Relaxed crystal structures

K2Na2BeP2 (R-3m), relaxed in HSEsol:
{"group": "R-3m", "cell": {"a": 5.105, "c": 25.477}, "sites": [["K", "6c", 0, 0, 0.2085], ["Na", "6c", 0, 0, 0.3804], ["Be", "3a", 0, 0, 0], ["P", "6c", 0, 0, 0.0774]]}

K4BeP2 (R-3m), relaxed in HSEsol:
{"group": "R-3m", "cell": {"a": 5.513, "c": 24.975}, "sites": [["K", "6c", 0, 0, 0.2085], ["K", "6c", 0, 0, 0.3772], ["Be", "3a", 0, 0, 0], ["P", "6c", 0, 0, 0.0792]]}

K4ZnP2 (R-3m), relaxed in HSEsol:
{"group": "R-3m", "cell": {"a": 5.585, "c": 25.955}, "sites": [["K", "6c", 0, 0, 0.2082], ["K", "6c", 0, 0, 0.3863], ["Zn", "3a", 0, 0, 0], ["P", "6c", 0, 0, 0.0845]]}

KZn4P3 (R-3m), relaxed in HSEsol:
{"group": "R-3m", "cell": {"a": 4.001, "c": 33.939}, "sites": [["K", "3a", 0, 0, 0], ["Zn", "6c", 0, 0, 0.1964], ["Zn", "6c", 0, 0, 0.4138], ["P", "6c", 0, 0, 0.2655], ["P", "3b", 0, 0, 0.5]]}

KMg4P3 (R-3m), relaxed in HSEsol:
{"group": "R-3m", "cell": {"a": 4.258, "c": 34.886}, "sites": [["K", "3a", 0, 0, 0], ["Mg", "6c", 0, 0, 0.1973], ["Mg", "6c", 0, 0, 0.4122], ["P", "6c", 0, 0, 0.2679], ["P", "3b", 0, 0, 0.5]]}

K3Ag3P2 (R-3m), relaxed in HSEsol:
{"group": "R-3m", "cell": {"a": 5.904, "c": 20.621}, "sites": [["K", "6c", 0, 0, 0.0943], ["K", "3b", 0, 0, 0.5], ["Ag", "9e", 0.5, 0, 0], ["P", "6c", 0, 0, 0.2492]]}

RbK2Cu3P2 (R-3m), relaxed in HSEsol:
{"group": "R-3m", "cell": {"a": 5.696, "c": 19.943}, "sites": [["K", "6c", 0, 0, 0.092], ["Rb", "3b", 0, 0, 0.5], ["Cu", "9e", 0.5, 0, 0], ["P", "6c", 0, 0, 0.2576]]}
